Relaxed surfaces of Ti2B2Sn (P-6m2)

Miller indices refer to the conventional cell with roughly a = 3.1 Å, c = 7.7 Å. A slab's termination, or an adsorbate's site, needn't be the most stable one. Unless it was free, the lattice is the bulk crystal's, which may come from another functional.

A (0001) slab (4 B, 2 Sn and 4 Ti atoms), relaxed in r2SCAN with the first 5 atoms held:
10
Lattice="3.0997 0 0 -1.5499 2.6844 0 0 0 27.7588" pbc="T T F"
Ti 0 0 6.107
B 1.55 0.895 7.619
B 0 1.79 7.609
Ti 0 0 9.138
Sn 0 1.79 11.47
Ti 0 0 13.792
B 1.55 0.895 15.32
B 0 1.79 15.319
Ti 0 0 16.847
Sn 0 1.79 19.331

A (0001) slab with H added as an adsorbate (16 B, 1 H, 8 Sn and 16 Ti atoms), relaxed in r2SCAN with the first 20 atoms held:
41
Lattice="6.1994 0 0 -3.0997 5.3688 0 0 0 27.7588" pbc="T T F"
Sn 0 1.79 5.93
Sn 3.1 1.79 5.93
Sn -1.55 4.474 5.93
Sn 1.55 4.474 5.93
Ti 0 0 8.417
Ti 3.1 0 8.417
Ti -1.55 2.684 8.417
Ti 1.55 2.684 8.417
B 1.55 0.895 9.944
B 4.65 0.895 9.944
B 0 1.79 9.944
B 3.1 1.79 9.944
B 0 3.579 9.944
B 3.1 3.579 9.944
B -1.55 4.474 9.944
B 1.55 4.474 9.944
Ti 0 0 11.47
Ti 3.1 0 11.47
Ti -1.55 2.684 11.47
Ti 1.55 2.684 11.47
Sn 0.001 1.789 13.789
Sn 3.099 1.789 13.789
Sn -1.55 4.475 13.789
Sn 1.55 4.474 13.788
Ti -1.55 2.684 16.12
Ti 1.55 2.697 16.117
Ti 0.01 5.363 16.117
Ti 3.089 5.363 16.117
B 1.55 0.895 17.585
B 0.001 1.789 17.644
B 3.099 1.789 17.644
B -1.55 4.475 17.644
B 4.65 0.891 17.652
B 0.003 3.581 17.652
B 3.097 3.581 17.652
B 1.55 4.474 17.667
Ti 0.049 0.028 19.158
Ti 3.051 0.028 19.158
Ti 1.55 2.628 19.158
Ti -1.55 2.684 19.151
H 1.55 0.895 20.174

A (0001) slab with CH3 added as an adsorbate (16 B, 1 C, 3 H, 8 Sn and 16 Ti atoms), relaxed in r2SCAN with the first 20 atoms held:
44
Lattice="6.1994 0 0 -3.0997 5.3688 0 0 0 27.7588" pbc="T T F"
Sn 0 1.79 5.93
Sn 3.1 1.79 5.93
Sn -1.55 4.474 5.93
Sn 1.55 4.474 5.93
Ti 0 0 8.417
Ti 3.1 0 8.417
Ti -1.55 2.684 8.417
Ti 1.55 2.684 8.417
B 1.55 0.895 9.944
B 4.65 0.895 9.944
B 0 1.79 9.944
B 3.1 1.79 9.944
B 0 3.579 9.944
B 3.1 3.579 9.944
B -1.55 4.474 9.944
B 1.55 4.474 9.944
Ti 0 0 11.47
Ti 3.1 0 11.47
Ti -1.55 2.684 11.47
Ti 1.55 2.684 11.47
Sn 0 1.79 13.791
Sn 3.1 1.79 13.788
Sn -1.55 4.474 13.788
Sn 1.55 4.474 13.788
Ti 3.1 0 16.121
Ti 1.558 2.689 16.117
Ti 4.642 2.689 16.117
Ti 3.1 5.36 16.117
B 1.548 0.896 17.64
B 4.651 0.896 17.64
B 0 1.79 17.603
B 0 3.577 17.64
B 3.1 1.794 17.652
B 3.1 3.579 17.657
B -1.554 4.472 17.652
B 1.554 4.472 17.652
Ti 3.1 0 19.129
Ti 0 0.044 19.163
Ti -1.512 2.662 19.163
Ti 1.512 2.663 19.163
C 0 1.79 20.782
H 0 0.788 21.267
H -0.867 2.29 21.267
H 0.867 2.29 21.267
